Relaxed structures from a DFT study of a Si dangling bond (backed by three C) near the interface of Al2O3 on 4H-SiC(0001)

They can include metastable forms and reference structures, such as a clean host or a free molecule. Learned potentials proposed many of the starting structures, and made any amorphous part.

A periodic cell (Al100C150H7O162Si150, net moment 1 μB), relaxed in HSE06:
569
Lattice="10.6706 11.0892 0 -11.5242 11.0892 0 0.2194 0.2714 24.2736" pbc="T T T"
C -3.358 11.877 0.127
C 7.739 11.877 0.127
C -0.782 3.074 0.227
C -3.794 3.738 0.218
C -4.622 6.647 0.23
C 0.426 8.2 0.21
C -5.522 9.618 0.187
C 5.575 9.619 0.187
C -1.209 14.163 0.227
C -4.221 14.827 0.218
C -7.252 15.519 0.183
C 3.845 15.519 0.184
C -5.049 17.736 0.23
C -0.001 19.289 0.211
C 0.046 0.082 0.292
C -7.678 7.509 0.282
C 3.42 7.509 0.282
C -2.43 8.903 0.257
C -8.52 10.471 0.276
C 2.577 10.471 0.276
C -0.381 11.171 0.292
C -6.36 12.598 0.323
C 4.737 12.599 0.323
C -2.857 19.993 0.257
C 2.205 2.328 0.374
C 1.28 5.228 0.37
C -1.647 5.97 0.432
C 1.778 13.418 0.374
C 0.854 16.317 0.37
C -2.074 17.059 0.432
Si -2.501 2.512 0.797
Si -6.368 6.183 0.773
Si 4.729 6.183 0.773
Si -4.213 8.392 0.798
Si 6.884 8.393 0.797
Si -5.049 11.345 0.81
Si 6.048 11.346 0.81
Si -2.928 13.601 0.796
Si 0.449 1.832 0.886
Si -3.376 5.44 0.909
Si 1.693 7.007 0.87
Si -7.187 9.202 0.908
Si 3.91 9.202 0.908
Si -10.234 9.891 0.887
Si 0.864 9.891 0.887
Si -2.107 10.672 0.86
Si 8.99 10.672 0.86
Si 0.022 12.921 0.886
Si -5.926 14.351 0.85
Si 5.171 14.351 0.851
Si -3.803 16.529 0.908
Si 1.266 18.096 0.871
Si 2.625 4.047 1.005
Si -1.194 7.692 0.992
Si -8.044 12.153 0.989
Si 3.053 12.153 0.989
Si 2.199 15.136 1.005
Si -1.62 18.781 0.993
Si -0.401 4.732 1.058
Si -0.827 15.821 1.058
C -2.505 2.515 2.728
C -6.369 6.219 2.71
C 4.728 6.219 2.709
C -4.199 8.431 2.717
C 6.899 8.431 2.716
C -5.063 11.379 2.728
C 6.035 11.379 2.729
C -2.932 13.604 2.728
C 0.483 1.797 2.78
C -3.373 5.464 2.793
C 1.742 6.961 2.776
C -1.224 7.7 2.846
C -7.215 9.199 2.781
C 3.882 9.199 2.781
C -10.191 9.918 2.779
C 0.907 9.918 2.778
C -2.083 10.661 2.758
C 9.015 10.661 2.757
C -8.059 12.141 2.832
C 3.038 12.141 2.832
C 0.057 12.886 2.78
C -5.929 14.352 2.755
C 5.169 14.352 2.755
C -3.799 16.553 2.793
C 1.315 18.05 2.777
C -1.65 18.789 2.846
C 2.61 4.019 2.851
C -0.387 4.734 2.888
C 2.183 15.108 2.851
C -0.814 15.824 2.888
Si -1.236 1.296 3.395
Si -2.108 4.227 3.434
Si -5.087 4.99 3.391
Si 3.039 5.753 3.417
Si -2.945 7.197 3.409
Si -5.919 7.942 3.36
Si 5.178 7.942 3.359
Si -8.918 8.685 3.413
Si 2.18 8.685 3.413
Si -0.805 9.434 3.419
Si -3.788 10.155 3.379
Si 7.309 10.155 3.379
Si -6.76 10.904 3.416
Si 4.337 10.904 3.416
Si -9.776 11.64 3.42
Si 1.322 11.64 3.42
Si -1.662 12.385 3.395
Si -4.639 13.11 3.367
Si 6.458 13.11 3.367
Si -7.618 13.872 3.437
Si 3.479 13.872 3.437
Si -2.535 15.316 3.434
Si -5.513 16.079 3.39
Si 2.613 16.843 3.417
Si -3.371 18.286 3.409
Si -1.232 20.524 3.419
Si 0.903 3.504 3.462
Si 0.054 6.472 3.462
Si 0.476 14.593 3.463
Si -0.373 17.561 3.463
C -1.232 1.296 5.295
C 0.907 3.504 5.336
C -2.095 4.24 5.319
C 3.04 5.738 5.308
C 0.053 6.467 5.337
C -2.944 7.206 5.3
C -5.925 7.944 5.27
C 5.173 7.944 5.269
C -8.914 8.682 5.305
C 2.184 8.682 5.305
C -0.803 9.434 5.306
C -3.792 10.157 5.278
C 7.306 10.157 5.278
C -6.775 10.902 5.301
C 4.323 10.902 5.301
C -9.769 11.64 5.308
C 1.328 11.639 5.307
C -1.659 12.385 5.295
C -4.646 13.114 5.274
C 6.451 13.114 5.275
C -7.626 13.863 5.318
C 3.471 13.863 5.319
C 0.48 14.593 5.337
C -2.522 15.329 5.319
C -5.508 16.081 5.287
C 5.589 16.082 5.288
C 2.613 16.827 5.309
C -0.374 17.556 5.337
C -3.371 18.295 5.3
C -1.23 20.523 5.306
Si 0.475 1.779 5.937
Si 2.616 4.009 5.937
Si -0.382 4.738 5.945
Si -3.374 5.482 5.923
Si -6.351 6.227 5.924
Si 4.747 6.227 5.922
Si 1.76 6.96 5.945
Si -1.235 7.706 5.928
Si -4.224 8.437 5.917
Si 6.874 8.438 5.916
Si -7.203 9.175 5.921
Si 3.896 9.175 5.92
Si 0.906 9.913 5.931
Si -2.089 10.66 5.918
Si 9.008 10.66 5.918
Si -5.068 11.389 5.913
Si 6.029 11.39 5.913
Si -8.059 12.133 5.926
Si 3.039 12.133 5.925
Si 0.049 12.868 5.937
Si -2.949 13.607 5.926
Si 8.149 13.607 5.927
Si -5.914 14.355 5.918
Si 5.182 14.356 5.919
Si 2.19 15.098 5.938
Si -0.809 15.827 5.945
Si -3.8 16.571 5.923
Si 1.333 18.05 5.946
Si -1.663 18.795 5.928
Si 0.478 21.003 5.932
C 0.481 1.777 7.82
C 2.616 4.005 7.822
C -0.38 4.737 7.826
C -3.363 5.489 7.804
C 4.749 6.226 7.811
C 1.759 6.95 7.828
C -1.233 7.709 7.804
C -4.227 8.438 7.804
C 6.87 8.439 7.803
C -7.208 9.177 7.816
C 3.891 9.177 7.815
C 0.91 9.905 7.815
C -2.091 10.661 7.803
C 9.006 10.661 7.803
C -5.078 11.387 7.798
C 6.019 11.387 7.798
C -8.059 12.135 7.808
C 3.038 12.135 7.808
C 0.054 12.866 7.819
C -2.952 13.608 7.814
C 8.145 13.609 7.814
C -5.91 14.36 7.805
C 5.186 14.36 7.806
C 2.189 15.094 7.823
C -0.807 15.826 7.826
C -3.789 16.577 7.804
C 4.321 17.316 7.813
C 1.332 18.041 7.829
C -1.661 18.798 7.804
C 0.482 20.995 7.815
Si -0.815 3.003 8.435
Si -1.659 5.989 8.443
Si 0.474 8.179 8.45
Si -2.521 8.934 8.436
Si 8.575 8.934 8.437
Si -0.374 11.133 8.433
Si -3.384 11.88 8.438
Si 7.713 11.881 8.438
Si -6.347 12.632 8.422
Si 4.75 12.631 8.422
Si -9.331 13.368 8.446
Si 1.766 13.367 8.446
Si -1.241 14.092 8.435
Si -7.195 15.587 8.434
Si 3.901 15.588 8.438
Si -2.086 17.078 8.444
Si -5.065 17.801 8.45
Si -0.802 22.223 8.433
Si 1.33 5.226 8.46
Si -4.638 6.712 8.452
Si 3.465 7.453 8.45
Si -5.501 9.664 8.457
Si 5.596 9.665 8.457
Si -8.487 10.416 8.451
Si 2.611 10.415 8.451
Si -4.21 14.869 8.454
Si 6.887 14.869 8.454
Si 0.902 16.315 8.46
Si 3.038 18.542 8.454
Si 0.046 19.269 8.45
C -0.827 2.989 10.313
C -1.641 6.006 10.313
C -4.633 6.708 10.336
C 3.449 7.452 10.349
C 0.481 8.167 10.343
C -2.527 8.942 10.313
C 8.57 8.942 10.314
C -0.37 11.119 10.315
C -3.408 11.874 10.334
C 7.69 11.875 10.333
C -6.346 12.644 10.293
C 4.75 12.645 10.293
C -1.254 14.078 10.313
C -7.196 15.574 10.331
C 3.903 15.581 10.332
C -2.068 17.095 10.314
C -5.054 17.799 10.336
C 3.027 18.537 10.35
C 0.054 19.256 10.343
C -0.797 22.208 10.315
C 1.328 5.208 10.366
C -5.513 9.657 10.361
C 5.584 9.658 10.362
C -8.489 10.429 10.355
C 2.609 10.43 10.355
C -9.326 13.373 10.356
C 1.771 13.374 10.355
C -4.2 14.892 10.37
C 6.898 14.892 10.369
C 0.9 16.297 10.366
Si 0.473 1.764 10.896
Si 2.626 4.006 10.946
Si -0.412 4.728 10.938
Si 4.762 6.223 10.929
Si 0.906 9.885 10.949
Si -2.1 10.659 10.902
Si 8.997 10.659 10.902
Si 0.047 12.854 10.896
Si -2.969 13.595 10.896
Si 8.128 13.596 10.896
Si -5.898 14.358 10.917
Si 5.198 14.36 10.916
Si 2.201 15.097 10.944
Si -0.839 15.817 10.939
Si 4.336 17.313 10.94
Si 0.479 20.974 10.949
Si -3.312 5.55 11.032
Si 1.75 6.925 10.966
Si -1.242 7.728 10.956
Si -4.224 8.425 10.993
Si 6.873 8.427 10.995
Si -7.222 9.17 10.954
Si 3.876 9.172 10.955
Si -5.122 11.385 10.976
Si 5.975 11.387 10.976
Si -8.034 12.16 10.956
Si 3.063 12.161 10.957
Si -3.738 16.638 11.034
Si 1.324 18.014 10.965
Si -1.669 18.817 10.957
H 0.496 1.717 12.371
H 0.07 12.807 12.371
H 4.307 17.286 12.43
O -0.528 4.66 12.52
O -2.022 10.738 12.536
O 9.075 10.739 12.536
O -0.955 15.749 12.521
O 2.788 4.021 12.626
O 1.832 6.881 12.628
O -1.352 7.905 12.609
O -4.187 8.292 12.591
O 6.909 8.292 12.592
O -7.345 9.262 12.605
O 3.752 9.264 12.606
O 0.887 9.687 12.593
O -5.349 11.435 12.605
O 5.746 11.437 12.605
O -7.886 12.254 12.633
O 3.21 12.256 12.634
O -3.085 13.533 12.558
O 8.012 13.533 12.558
O -5.903 14.286 12.589
O 5.194 14.287 12.588
O 2.362 15.113 12.625
O 1.408 17.968 12.627
O -1.779 18.994 12.61
O 0.46 20.774 12.593
O -3.103 5.722 12.658
O -3.529 16.811 12.66
Al -2.986 7.432 13.549
Al -6.854 10.834 13.471
Al 4.243 10.835 13.47
Al -7.488 14.007 13.547
Al 3.61 14.008 13.548
Al -3.414 18.52 13.55
Al -1.731 4.092 13.662
Al 2.012 8.492 13.668
Al -0.937 9.439 13.682
Al -1.961 12.132 13.746
Al 9.136 12.132 13.746
Al -4.614 13.454 13.749
Al 6.483 13.455 13.749
Al -2.158 15.179 13.663
Al 1.584 19.581 13.668
Al -1.364 20.528 13.682
Al 2.556 5.42 13.93
Al 2.127 16.509 13.931
O -0.767 2.611 14.135
O -1.194 13.699 14.135
O -0.628 11.116 14.411
O 10.469 11.116 14.411
O -3.352 3.775 14.582
O -2.399 8.908 14.612
O -8.379 10.138 14.595
O 2.718 10.139 14.595
O -3.567 12.118 14.599
O 7.53 12.119 14.599
O -6.379 13.053 14.634
O 4.719 13.053 14.633
O -3.779 14.863 14.583
O -2.828 19.997 14.612
O 3.938 4.398 14.725
O 2.875 7.083 14.721
O 3.51 15.486 14.727
O 2.446 18.172 14.722
O 0.478 8.787 14.772
O 0.05 19.876 14.772
Al -10.016 11.031 14.875
Al 1.081 11.032 14.875
O -9.508 12.745 14.891
O 1.589 12.745 14.892
O 1.269 4.541 14.955
O 0.842 15.63 14.956
Al 0.706 2.79 15.06
O -1.323 5.212 15.053
O -5.956 10.482 15.14
O 5.14 10.485 15.14
Al 0.279 13.879 15.061
O -1.75 16.299 15.055
O -3.458 6.821 15.236
O -3.884 17.909 15.237
Al -3.131 5.14 15.718
Al -3.558 16.228 15.718
Al -4.415 11.188 15.778
Al 6.683 11.189 15.779
Al 0.147 5.482 15.977
Al -0.28 16.57 15.978
Al -7.283 9.621 16.064
Al 3.814 9.621 16.064
Al -2.945 8.385 16.216
Al -6.784 12.463 16.237
Al 4.313 12.464 16.238
Al -3.372 19.474 16.217
Al -7.084 15.478 16.413
Al 4.013 15.478 16.415
Al 2.836 7.164 16.479
Al 2.408 18.253 16.48
O -0.142 2.392 16.64
O 0.97 6.892 16.611
Al 0.373 8.621 16.598
O -10.521 10.67 16.626
O 0.577 10.67 16.626
O -0.569 13.48 16.641
O 0.542 17.982 16.611
Al -0.055 19.71 16.598
O -6.574 8.012 16.823
O 4.524 8.012 16.823
O -8.794 8.883 16.845
O 2.304 8.883 16.845
O -5.299 15.463 16.758
O 5.798 15.464 16.758
O -3.733 10.017 16.893
O 7.364 10.017 16.893
O -5.126 12.474 16.892
O 5.971 12.475 16.892
O -7.633 11.124 17.025
O 3.465 11.124 17.026
O -7.478 13.859 17.131
O 3.619 13.859 17.132
O -1.392 8.462 17.152
O -1.819 19.552 17.152
O -2.211 5.069 17.318
O 3.249 5.535 17.26
O -2.638 16.158 17.318
O 2.822 16.624 17.261
Al 0.231 0.944 17.565
O 0.348 4.705 17.635
Al -0.195 12.032 17.566
O -0.079 15.794 17.636
O -3.809 7.451 17.71
Al -4.677 14.038 17.695
Al 6.42 14.039 17.695
O -4.235 18.541 17.711
Al -1.06 3.571 17.754
Al -1.487 14.66 17.755
Al -9.181 10.439 17.858
Al 1.916 10.438 17.858
O -2.996 13.72 18.091
O 8.101 13.72 18.091
Al -5.471 7.785 18.2
Al 5.626 7.785 18.2
Al 1.881 5.165 18.413
Al -2.462 6.479 18.36
O -9.684 12.182 18.384
O 1.414 12.181 18.384
Al 1.454 16.254 18.414
Al -2.889 17.568 18.36
O -1.445 11.229 18.543
O 9.653 11.229 18.543
O 0.58 9.063 18.629
Al -8.249 13.195 18.573
Al 2.848 13.195 18.573
O 0.153 20.153 18.629
Al -3.97 10.314 18.68
Al 7.127 10.314 18.681
O -5.55 9.483 18.889
O 5.547 9.483 18.89
Al -1.2 9.067 18.976
Al -1.627 20.156 18.977
O -0.468 2.621 19.24
O 2.374 3.55 19.201
O -0.895 13.71 19.241
O 1.947 14.639 19.202
O -8.396 9.985 19.345
O 2.701 9.985 19.345
O -1.283 7.239 19.421
Al -2.377 12.551 19.401
Al 8.72 12.551 19.401
O -5.363 14.551 19.363
O 5.734 14.551 19.363
O -1.71 18.328 19.421
O -5.739 6.462 19.515
O 5.358 6.462 19.515
O -4.154 11.901 19.549
O 6.943 11.901 19.549
O -6.927 12.275 19.483
O 4.171 12.275 19.484
O -2.905 9.307 19.615
O 8.192 9.307 19.615
O 1.695 6.428 19.683
Al -6.789 10.466 19.676
Al 4.308 10.466 19.676
O 1.268 17.518 19.683
O -2.969 5.515 19.767
Al 1.779 8.419 19.843
O -3.395 16.604 19.767
Al 1.352 19.508 19.843
Al -4.625 5.119 19.948
Al -5.052 16.208 19.948
Al 1.009 2.836 20.119
Al 0.582 13.925 20.12
Al -5.61 13.141 20.457
Al 5.487 13.142 20.457
O -7.726 8.12 20.622
O 3.371 8.12 20.622
Al -1.671 6.293 20.926
Al -2.098 17.382 20.926
O -0.892 9.697 20.969
O -1.319 20.787 20.969
Al -6.671 6.887 21.061
Al 4.426 6.887 21.061
O -10.011 12.458 21.054
O 1.087 12.458 21.055
O 0.679 4.177 21.2
O -1.912 12.244 21.205
O 9.185 12.245 21.205
O 0.253 15.266 21.2
Al 1.504 5.809 21.429
Al -2.584 9.189 21.414
Al 8.514 9.189 21.415
O -6.591 10.319 21.441
O 4.506 10.319 21.441
Al 1.077 16.899 21.429
O 1.367 9.092 21.527
Al -0.375 11.352 21.502
Al 10.722 11.352 21.502
O 0.94 20.181 21.527
O 3.422 5.469 21.61
O -7.107 13.643 21.614
O 3.991 13.643 21.614
O 2.995 16.558 21.61
O -0.076 6.844 21.733
O -2.819 7.401 21.715
O -0.503 17.933 21.733
O -3.246 18.49 21.715
O -4.652 5.147 21.785
O -4.322 13.429 21.793
O 6.775 13.429 21.793
O -5.079 16.236 21.785
O -5.372 7.872 21.86
O 5.725 7.872 21.86
O -1.853 4.697 22.019
Al -8.073 9.327 22.05
Al 3.024 9.327 22.05
O -3.836 10.357 21.973
O 7.261 10.357 21.974
O -2.279 15.786 22.019
Al -8.542 12.531 22.137
Al 2.555 12.531 22.138
Al -3.271 12.03 22.384
Al 7.826 12.03 22.384
Al -3.442 3.958 22.524
Al -0.013 8.529 22.53
Al -5.352 9.591 22.496
Al 5.745 9.591 22.496
Al -3.868 15.046 22.524
Al -0.44 19.618 22.531
Al -4.213 6.784 22.575
Al -7.584 15.152 22.626
Al 3.513 15.153 22.626
Al -4.64 17.873 22.575
Al -0.26 4.218 22.742
Al -0.686 15.307 22.743
O -8.339 10.962 23.05
O 2.758 10.962 23.05
O -7.565 8.059 23.146
O 3.532 8.059 23.146
O -1.744 9.142 23.133
O -2.171 20.232 23.134
O 2.609 2.814 23.194
O 1.223 5.264 23.23
O -11.143 11.434 23.153
O -0.045 11.434 23.153
O 2.182 13.904 23.194
O 0.797 16.354 23.23
H -6.166 12.865 23.503
H 4.931 12.865 23.503
H -1.376 6.289 23.618
H -1.803 17.378 23.618
